Relaxed structures from a DFT study of these cases, among others:
- the reaction HfBr* + F* + HBr(g) → HfBr2* + HF(g) at the added Hf atom (originally bonded to 6 F) on HfF4(100) with one added HfF4 unit
- the reaction HfBr2* + 2 F* → HfF2Br2(g) at the added Hf atom (originally bonded to 6 F) on HfF4(100) with one added HfF4 unit
- the reaction Hf* + 4 F* → HfF4(g) at the added Hf atom (originally bonded to 6 F) on HfF4(100) with one added HfF4 unit
- the reaction Hf* + 4 F* + 2 HBr(g) → HfF2Br2(g) + 2 HF(g) at the added Hf atom (originally bonded to 6 F) on HfF4(100) with one added HfF4 unit
- the etch reaction HfF4(s) + 2 HBr(g) → HfF2Br2(g) + 2 HF(g) of bulk HfF4 (C2/c)
- the reaction HfBr* + F* + SiBr4(g) → HfBr2* + SiFBr3(g) at the added Hf atom (originally bonded to 6 F) on HfF4(100) with one added HfF4 unit
- the reaction Hf* + 4 F* + 2 SiBr4(g) → HfF2Br2(g) + 2 SiFBr3(g) at the added Hf atom (originally bonded to 6 F) on HfF4(100) with one added HfF4 unit
- the added Hf atom (originally bonded to 6 F) carrying 1 Br (the surface has 1 F fewer) on HfF4(100) with one added HfF4 unit

They can include metastable forms and reference structures, such as a clean host or a free molecule. Learned potentials proposed many of the starting structures, and made any amorphous part.

A slab (Br2F130Hf33), relaxed in r2SCAN+rVV10 with the first 54 atoms held:
165
Lattice="12.5099 0 0 -3.1301 12.1119 0 0 0 35" pbc="T T F"
F 6.862 3.337 6
F -0.847 4.198 6.009
F -0.958 9.393 6
F 3.844 10.254 6.009
F 12.185 1.041 6.611
F 3.534 3.062 6.595
F 4.365 7.097 6.611
F 8.224 9.118 6.595
F 9.27 5.714 6.898
F 1.45 11.769 6.898
F 7.005 0.626 7.086
F -0.815 6.682 7.086
F 9.272 3.13 7.294
F 1.452 9.186 7.294
Hf 7.364 2.529 7.61
Hf 10.753 4.718 7.566
Hf -0.456 8.585 7.61
Hf 2.933 10.774 7.566
F 1.586 2.205 8.095
F 6.276 8.261 8.095
F 4.196 5.037 8.199
F 8.885 11.093 8.199
F 5.468 2.561 8.308
F 10.158 8.617 8.308
F 11.482 2.902 8.389
F 3.661 8.958 8.389
Hf -0.117 1.059 8.47
Hf 3.429 3.119 8.461
Hf 4.573 7.115 8.47
Hf 8.118 9.175 8.461
F 7.421 4.031 8.985
F -0.319 5.206 9.028
F -0.399 10.087 8.985
F 4.371 11.262 9.028
F 1.973 4.347 9.243
F 6.662 10.404 9.243
F 10.512 0.708 9.254
F 3.602 1.217 9.28
F 8.157 1.512 9.276
F 6.129 6.044 9.302
F 2.691 6.764 9.254
F 8.292 7.274 9.28
F 0.337 7.568 9.277
F -1.691 12.1 9.302
F 9.638 5.04 9.384
F 1.818 11.096 9.384
F 0.243 1.979 10.409
F 4.248 3.604 10.396
Hf 7.881 5.522 10.368
Hf 1.084 5.927 10.354
F 4.932 8.034 10.409
F 8.938 9.661 10.396
Hf 0.06 11.578 10.368
Hf 5.774 11.983 10.354
F 7.174 0.333 11.42
F 6.289 4.591 11.42
F 2.769 5.386 11.432
F -0.666 6.397 11.399
F 0.862 9.912 11.373
F 5.28 10.254 11.45
F -1.517 10.652 11.421
F 7.44 11.436 11.422
F 4.661 0.385 11.506
F 2.287 0.935 11.506
F 9.456 1.516 11.521
F 8.681 3.913 11.461
F 0.605 4.205 11.472
F 9.35 6.431 11.518
F 6.974 6.97 11.521
F 1.626 7.549 11.535
F -0.025 0.387 12.27
Hf 0.912 2.27 12.333
Hf 4.389 4.418 12.319
F 4.694 6.43 12.333
Hf 5.606 8.325 12.335
F 7.473 9.126 12.349
Hf 9.068 10.482 12.299
F 2.796 3.074 12.391
F 5.201 2.57 12.732
F 3.614 8.592 12.741
F 9.861 8.628 12.735
F 11.439 2.581 12.773
F 2.596 10.795 12.934
Hf 5.979 0.7 13.125
F 7.565 2.049 13.137
Hf 9.424 2.866 13.132
F 10.337 4.76 13.142
Hf 10.652 6.776 13.128
F -0.264 8.158 13.147
Hf 1.615 8.954 13.073
F -0.119 5.769 13.797
F 0.322 10.397 13.775
F 5.658 4.76 13.949
F 5.595 9.676 13.932
F -2.169 10.842 13.907
F 4.083 0.562 13.981
F 9.731 0.948 14.021
F 1.54 1.145 13.969
F 0.974 3.573 14.002
F 8.04 4.214 13.953
F 3.156 4.915 14.025
F 8.678 6.597 13.989
F 6.274 7.274 14.041
F 7.864 10.931 13.963
F 4.46 11.823 14.015
F 1.917 7.14 14.089
F 2.42 9.453 15.02
Hf -0.657 11.71 15.027
F 6.135 1.397 15.107
F 10.043 3.158 15.067
Hf 1.398 5.314 15.059
Hf 7.153 5.685 15.09
F -1.746 7.361 15.056
Hf 6.159 11.298 15.106
F -0.913 9.733 15.739
F 2.827 1.378 16.034
F -0.27 4.389 16.043
F 0.418 6.733 16.143
F 6.983 9.685 16.071
F 6.715 3.846 16.175
F 8.826 5.149 16.192
F 5.397 6.025 16.177
F 4.501 10.431 16.185
F 1.049 11.314 16.187
F 8.424 0.718 16.27
F 2.153 3.891 16.412
F 2.803 6.299 16.363
F 7.542 7.227 16.436
F -2.18 11.868 16.401
F 7.647 12.046 16.373
Hf 2.578 10.191 16.944
Hf 6.97 1.972 17.004
Hf 10.443 4.1 16.983
F 1.11 8.823 17.026
F 11.322 2.198 17.072
Hf -0.92 8.069 17.056
F 4.934 2.307 17.176
F 9.61 8.494 17.216
F 10.754 6.109 17.269
F 8.761 2.926 17.373
F 3.127 12.108 17.417
F 3.606 8.512 17.589
Hf 3.023 2.585 17.768
Hf 4.178 6.522 17.823
Hf 12.103 0.464 17.907
F 1.062 1.948 17.914
F 4.089 4.51 17.934
Hf 7.586 8.735 17.915
F -0.877 9.935 18.149
F 8.594 10.558 18.175
F 3.33 0.639 18.363
F 5.938 7.263 18.372
F 6.131 9.808 18.542
F 10.715 4.027 18.835
F -0.323 7.513 18.756
F 1.647 10.496 18.794
F 6.846 2.105 18.872
F 10.965 0.814 19.347
F -2.043 11.958 19.315
F 3.305 6.534 19.478
F 8.268 7.982 19.497
F 2.776 3.02 19.575
Hf -0.19 11.123 19.694
Br -0.955 9.437 21.311
Br 4.093 0.44 21.365

A slab (Br2F130Hf33), relaxed in r2SCAN+rVV10 with the first 54 atoms held:
165
Lattice="12.5099 0 0 -3.1301 12.1119 0 0 0 35" pbc="T T F"
F 6.862 3.337 6
F -0.847 4.198 6.009
F -0.958 9.393 6
F 3.844 10.254 6.009
F 12.185 1.041 6.611
F 3.534 3.062 6.595
F 4.365 7.097 6.611
F 8.224 9.118 6.595
F 9.27 5.714 6.898
F 1.45 11.769 6.898
F 7.005 0.626 7.086
F -0.815 6.682 7.086
F 9.272 3.13 7.294
F 1.452 9.186 7.294
Hf 7.364 2.529 7.61
Hf 10.753 4.718 7.566
Hf -0.456 8.585 7.61
Hf 2.933 10.774 7.566
F 1.586 2.205 8.095
F 6.276 8.261 8.095
F 4.196 5.037 8.199
F 8.885 11.093 8.199
F 5.468 2.561 8.308
F 10.158 8.617 8.308
F 11.482 2.902 8.389
F 3.661 8.958 8.389
Hf -0.117 1.059 8.47
Hf 3.429 3.119 8.461
Hf 4.573 7.115 8.47
Hf 8.118 9.175 8.461
F 7.421 4.031 8.985
F -0.319 5.206 9.028
F -0.399 10.087 8.985
F 4.371 11.262 9.028
F 1.973 4.347 9.243
F 6.662 10.404 9.243
F 10.512 0.708 9.254
F 3.602 1.217 9.28
F 8.157 1.512 9.276
F 6.129 6.044 9.302
F 2.691 6.764 9.254
F 8.292 7.274 9.28
F 0.337 7.568 9.277
F -1.691 12.1 9.302
F 9.638 5.04 9.384
F 1.818 11.096 9.384
F 0.243 1.979 10.409
F 4.248 3.604 10.396
Hf 7.881 5.522 10.368
Hf 1.084 5.927 10.354
F 4.932 8.034 10.409
F 8.938 9.661 10.396
Hf 0.06 11.578 10.368
Hf 5.774 11.983 10.354
F 7.17 0.324 11.419
F 6.286 4.591 11.42
F 2.769 5.39 11.434
F -0.659 6.391 11.41
F 0.859 9.923 11.389
F 5.284 10.254 11.446
F -1.517 10.651 11.419
F 7.447 11.44 11.418
F 4.659 0.386 11.509
F 2.287 0.932 11.509
F 9.455 1.52 11.512
F 8.675 3.914 11.458
F 0.609 4.203 11.475
F 9.351 6.434 11.518
F 6.973 6.968 11.521
F 1.628 7.556 11.525
F -0.019 0.387 12.287
Hf 0.913 2.267 12.341
Hf 4.384 4.419 12.319
F 4.692 6.431 12.338
Hf 5.609 8.325 12.329
F 7.477 9.125 12.345
Hf 9.075 10.481 12.296
F 2.79 3.076 12.386
F 5.187 2.57 12.735
F 3.615 8.596 12.731
F 9.865 8.628 12.735
F 11.437 2.584 12.765
F 2.588 10.795 12.959
Hf 5.973 0.705 13.122
F 7.56 2.057 13.112
Hf 9.422 2.873 13.123
F 10.331 4.763 13.127
Hf 10.652 6.778 13.14
F -0.26 8.149 13.148
Hf 1.618 8.943 13.077
F -0.135 5.764 13.831
F 0.326 10.369 13.817
F 5.662 4.76 13.943
F 5.597 9.684 13.915
F -2.157 10.835 13.912
F 7.87 10.937 13.947
F 4.088 0.543 14.002
F 9.73 0.961 14.001
F 1.562 1.146 13.986
F 0.965 3.569 14.012
F 8.038 4.208 13.966
F 3.156 4.893 14.033
F 8.673 6.595 13.985
F 6.273 7.281 14.039
F 4.456 11.838 14.008
F 1.924 7.107 14.07
F 2.42 9.391 15.016
F 6.134 1.443 15.089
F 10.053 3.184 15.056
Hf 1.4 5.307 15.078
Hf 7.146 5.689 15.084
F -1.756 7.377 15.064
Hf 6.163 11.309 15.076
Hf -0.654 11.696 15.054
F -0.925 9.745 15.797
F 2.847 1.325 16.095
F -0.252 4.421 16.076
F 0.432 6.784 16.146
F 6.995 9.708 16.058
F 4.531 10.439 16.149
F 8.43 0.736 16.246
F 6.7 3.863 16.195
F 8.821 5.174 16.197
F 5.388 6.024 16.159
F 1.067 11.276 16.217
F 7.648 12.082 16.304
F 2.163 3.84 16.42
F 2.793 6.234 16.38
F 7.529 7.243 16.425
F -2.209 11.877 16.402
Hf 2.639 10.172 16.919
Hf 6.973 1.978 16.991
F 11.329 2.236 17.019
Hf 10.438 4.124 16.974
Hf -0.911 8.088 17.103
F 1.118 8.871 17.108
F 4.93 2.28 17.237
F 6.261 0.001 17.326
F 10.765 6.128 17.281
F 9.613 8.499 17.25
F 8.761 2.943 17.355
F 3.693 8.441 17.392
Hf 3.009 2.548 17.815
Hf 4.191 6.49 17.826
Hf 12.035 0.491 17.867
F 1.037 1.94 17.932
Hf 7.563 8.735 17.906
F 4.08 4.486 17.98
F 8.522 10.577 18.134
F -0.886 9.97 18.235
F 5.96 7.196 18.394
F 3.271 0.608 18.49
F 6.06 9.757 18.505
F 10.708 4.026 18.826
F -0.353 7.541 18.816
F 6.891 2.039 18.866
F 10.777 0.832 19.21
F 3.253 6.62 19.442
F -2.249 11.993 19.359
F 8.251 8.048 19.515
F 2.752 3.007 19.616
Br 2.132 10.312 19.562
Hf -0.453 11.161 19.884
F 3.245 0.319 21.147
Br -1.292 9.488 21.474

A slab (Br2F130Hf33), relaxed in r2SCAN+rVV10 with the first 54 atoms held:
165
Lattice="12.5099 0 0 -3.1301 12.1119 0 0 0 35" pbc="T T F"
F 6.862 3.337 6
F -0.847 4.198 6.009
F -0.958 9.393 6
F 3.844 10.254 6.009
F 12.185 1.041 6.611
F 3.534 3.062 6.595
F 4.365 7.097 6.611
F 8.224 9.118 6.595
F 9.27 5.714 6.898
F 1.45 11.769 6.898
F 7.005 0.626 7.086
F -0.815 6.682 7.086
F 9.272 3.13 7.294
F 1.452 9.186 7.294
Hf 7.364 2.529 7.61
Hf 10.753 4.718 7.566
Hf -0.456 8.585 7.61
Hf 2.933 10.774 7.566
F 1.586 2.205 8.095
F 6.276 8.261 8.095
F 4.196 5.037 8.199
F 8.885 11.093 8.199
F 5.468 2.561 8.308
F 10.158 8.617 8.308
F 11.482 2.902 8.389
F 3.661 8.958 8.389
Hf -0.117 1.059 8.47
Hf 3.429 3.119 8.461
Hf 4.573 7.115 8.47
Hf 8.118 9.175 8.461
F 7.421 4.031 8.985
F -0.319 5.206 9.028
F -0.399 10.087 8.985
F 4.371 11.262 9.028
F 1.973 4.347 9.243
F 6.662 10.404 9.243
F 10.512 0.708 9.254
F 3.602 1.217 9.28
F 8.157 1.512 9.276
F 6.129 6.044 9.302
F 2.691 6.764 9.254
F 8.292 7.274 9.28
F 0.337 7.568 9.277
F -1.691 12.1 9.302
F 9.638 5.04 9.384
F 1.818 11.096 9.384
F 0.243 1.979 10.409
F 4.248 3.604 10.396
Hf 7.881 5.522 10.368
Hf 1.084 5.927 10.354
F 4.932 8.034 10.409
F 8.938 9.661 10.396
Hf 0.06 11.578 10.368
Hf 5.774 11.983 10.354
F 7.167 0.311 11.426
F 8.632 3.898 11.448
F 6.274 4.618 11.416
F 2.772 5.397 11.438
F -0.653 6.367 11.429
F 0.879 9.939 11.394
F 5.3 10.254 11.448
F -1.521 10.652 11.421
F 7.462 11.449 11.418
F 4.69 0.377 11.477
F 2.291 0.924 11.526
F 9.452 1.514 11.518
F 0.616 4.198 11.474
F 9.339 6.456 11.517
F 6.97 6.981 11.511
F 1.633 7.578 11.482
F -0.002 0.387 12.318
Hf 0.915 2.266 12.339
Hf 4.384 4.425 12.318
Hf 5.61 8.326 12.329
Hf 9.079 10.482 12.311
F 2.788 3.076 12.381
F 4.684 6.445 12.373
F 7.483 9.131 12.364
F 5.206 2.585 12.698
F 11.435 2.575 12.737
F 3.608 8.624 12.706
F 9.877 8.632 12.717
F 10.305 4.757 13.018
Hf 5.952 0.711 13.122
F 7.551 2.062 13.11
Hf 9.423 2.874 13.11
Hf 10.642 6.779 13.144
F -0.237 8.091 13.126
Hf 1.613 8.921 13.084
F 2.537 10.802 13.071
F 3.952 0.674 13.829
F 0.233 10.328 13.758
F 5.692 4.758 13.934
F -0.269 5.716 13.949
F 1.92 6.951 13.908
F 5.58 9.668 13.923
F -2.149 10.833 13.942
F 4.48 11.859 13.946
F 9.728 1.005 14.049
F 0.935 3.596 13.988
F 8.064 4.177 14.022
F 3.196 4.839 14.049
F 8.728 6.555 14.037
F 6.331 7.277 14.021
F 7.846 10.953 13.961
F 1.54 1.198 14.056
F 10.189 3.266 15.005
Hf 1.41 5.298 15.05
F -1.746 7.581 15.033
F 2.315 9.119 15.046
Hf -0.584 11.737 15.009
F 6.081 1.458 15.084
Hf 7.142 5.679 15.101
Hf 6.119 11.31 15.072
F 1.53 11.344 15.543
F 0.458 6.875 16.007
F -0.78 9.91 16.023
F 5.375 6.087 16.124
F 6.915 9.713 16.085
F 4.404 10.474 16.076
F 8.369 0.712 16.224
F 6.64 3.866 16.219
F -0.123 4.43 16.228
F 2.979 1.172 16.302
F 2.283 3.765 16.282
F 8.763 5.125 16.255
F -2.243 11.934 16.273
F 7.583 12.09 16.342
F 2.745 6.204 16.402
F 7.56 7.255 16.412
Hf 10.452 4.114 16.94
Hf 2.521 10.24 16.904
Hf 6.953 1.978 17.003
F 11.345 2.237 17.043
F 10.733 6.129 17.072
Hf -0.885 8.027 17.082
F 8.793 2.884 17.249
F 1.105 8.846 17.242
F 3.666 8.482 17.338
F 9.652 8.514 17.253
F 6.264 0.033 17.425
F 4.932 2.284 17.366
F 0.73 11.27 17.666
Hf 12.095 0.477 17.796
Hf 4.186 6.576 17.791
F 1.101 1.928 17.873
Hf 3.006 2.701 17.851
F 4.158 4.547 17.919
Hf 7.584 8.742 17.899
F 8.551 10.582 18.1
F 5.975 7.238 18.357
F 6.12 9.776 18.565
F -0.259 7.19 18.659
F -0.941 9.572 18.707
F 10.608 4.1 18.806
F 6.98 2.118 18.879
F -1.983 11.872 19.043
F 3.37 1.088 19.18
F 11.107 0.844 19.345
F 2.385 3.562 19.402
F 3.338 6.642 19.457
F 8.287 8.034 19.496
Hf -0.119 11.191 19.503
Br 2.392 10.192 19.71
Br -0.377 11.08 21.945

A slab (Br2F130Hf33), relaxed in r2SCAN+rVV10 with the first 54 atoms held:
165
Lattice="12.5099 0 0 -3.1301 12.1119 0 0 0 35" pbc="T T F"
F 6.862 3.337 6
F -0.847 4.198 6.009
F -0.958 9.393 6
F 3.844 10.254 6.009
F 12.185 1.041 6.611
F 3.534 3.062 6.595
F 4.365 7.097 6.611
F 8.224 9.118 6.595
F 9.27 5.714 6.898
F 1.45 11.769 6.898
F 7.005 0.626 7.086
F -0.815 6.682 7.086
F 9.272 3.13 7.294
F 1.452 9.186 7.294
Hf 7.364 2.529 7.61
Hf 10.753 4.718 7.566
Hf -0.456 8.585 7.61
Hf 2.933 10.774 7.566
F 1.586 2.205 8.095
F 6.276 8.261 8.095
F 4.196 5.037 8.199
F 8.885 11.093 8.199
F 5.468 2.561 8.308
F 10.158 8.617 8.308
F 11.482 2.902 8.389
F 3.661 8.958 8.389
Hf -0.117 1.059 8.47
Hf 3.429 3.119 8.461
Hf 4.573 7.115 8.47
Hf 8.118 9.175 8.461
F 7.421 4.031 8.985
F -0.319 5.206 9.028
F -0.399 10.087 8.985
F 4.371 11.262 9.028
F 1.973 4.347 9.243
F 6.662 10.404 9.243
F 10.512 0.708 9.254
F 3.602 1.217 9.28
F 8.157 1.512 9.276
F 6.129 6.044 9.302
F 2.691 6.764 9.254
F 8.292 7.274 9.28
F 0.337 7.568 9.277
F -1.691 12.1 9.302
F 9.638 5.04 9.384
F 1.818 11.096 9.384
F 0.243 1.979 10.409
F 4.248 3.604 10.396
Hf 7.881 5.522 10.368
Hf 1.084 5.927 10.354
F 4.932 8.034 10.409
F 8.938 9.661 10.396
Hf 0.06 11.578 10.368
Hf 5.774 11.983 10.354
F 7.165 0.319 11.421
F 8.666 3.905 11.438
F 6.284 4.592 11.415
F 2.77 5.396 11.433
F -0.667 6.384 11.404
F 0.858 9.96 11.443
F 5.291 10.254 11.444
F -1.523 10.653 11.422
F 7.457 11.445 11.414
F 4.672 0.381 11.506
F 2.29 0.925 11.514
F 9.448 1.511 11.519
F 0.604 4.208 11.47
F 9.347 6.457 11.499
F 6.97 6.963 11.533
F 1.616 7.569 11.512
F -0.008 0.387 12.307
Hf 0.913 2.268 12.332
Hf 4.388 4.422 12.315
F 4.684 6.44 12.349
Hf 5.604 8.327 12.338
Hf 9.073 10.483 12.305
F 2.783 3.079 12.362
F 7.478 9.123 12.355
F 5.171 2.57 12.747
F 11.436 2.58 12.743
F 3.604 8.617 12.721
F 9.871 8.635 12.733
F 10.335 4.762 13.049
Hf 5.974 0.709 13.125
F 7.551 2.083 13.114
Hf 9.424 2.876 13.114
Hf 10.642 6.771 13.106
F -0.26 8.121 13.133
Hf 1.613 8.933 13.112
F 2.552 10.802 13.073
F 8.069 4.244 13.939
F 5.679 4.768 13.935
F -0.198 5.76 13.885
F 5.587 9.683 13.915
F 0.269 10.292 13.929
F -2.15 10.831 13.938
F 7.863 10.951 13.947
F 4.048 0.527 13.969
F 9.749 0.998 14.031
F 1.572 1.182 14.003
F 0.942 3.586 13.981
F 3.176 4.861 14.015
F 8.694 6.611 13.989
F 1.927 7.027 13.991
F 4.5 11.866 13.952
F 6.263 7.272 14.062
F 10.091 3.247 15.028
Hf 1.413 5.297 15.042
F -1.745 7.424 15.042
F 6.105 1.419 15.081
Hf 7.159 5.686 15.091
F 2.301 9.254 15.053
Hf 6.154 11.319 15.088
Hf -0.651 11.735 15.064
F 6.967 9.683 16.032
F 2.922 1.344 16.135
F 6.79 3.837 16.117
F -0.193 4.429 16.126
F 0.492 6.825 16.143
F -1.016 9.888 16.065
F 4.489 10.509 16.121
F 8.418 0.768 16.23
F 8.879 5.216 16.202
F 5.405 5.89 16.24
F 1.054 11.291 16.216
F 2.242 3.813 16.286
F 2.805 6.166 16.348
F -2.246 12.014 16.337
F 7.485 7.224 16.438
F 7.608 12.034 16.36
Hf 6.963 1.984 16.997
F 11.296 2.213 16.96
Hf 10.459 4.101 16.972
Hf -0.953 8.056 16.979
Hf 2.627 10.185 16.986
F 3.724 8.369 17.115
F 9.564 8.529 17.055
F 4.93 2.473 17.167
F 6.197 0.081 17.339
F 10.864 6.121 17.33
F 0.975 8.953 17.29
F 8.777 2.953 17.366
F 1.029 2.077 17.769
Hf 3.005 2.608 17.764
Hf 4.17 6.543 17.812
Hf 12.058 0.523 17.889
Hf 7.6 8.773 17.879
F 8.652 10.59 18.149
F 3.864 4.52 18.169
F 5.91 7.287 18.392
F 6.165 9.855 18.513
F 3.397 0.78 18.589
F 10.793 3.994 18.814
F -0.979 8.177 18.842
F 2.776 10.096 18.844
F 6.838 2.161 18.859
F 10.748 0.865 19.181
F 0.958 0.182 19.321
F 3.145 6.804 19.357
F 8.309 7.958 19.415
F 2.53 2.763 19.68
Hf 2.642 0.664 20.636
Br -0.028 10.391 20.992
F 4.291 1.375 21.175
Br 1.094 1.384 22.412
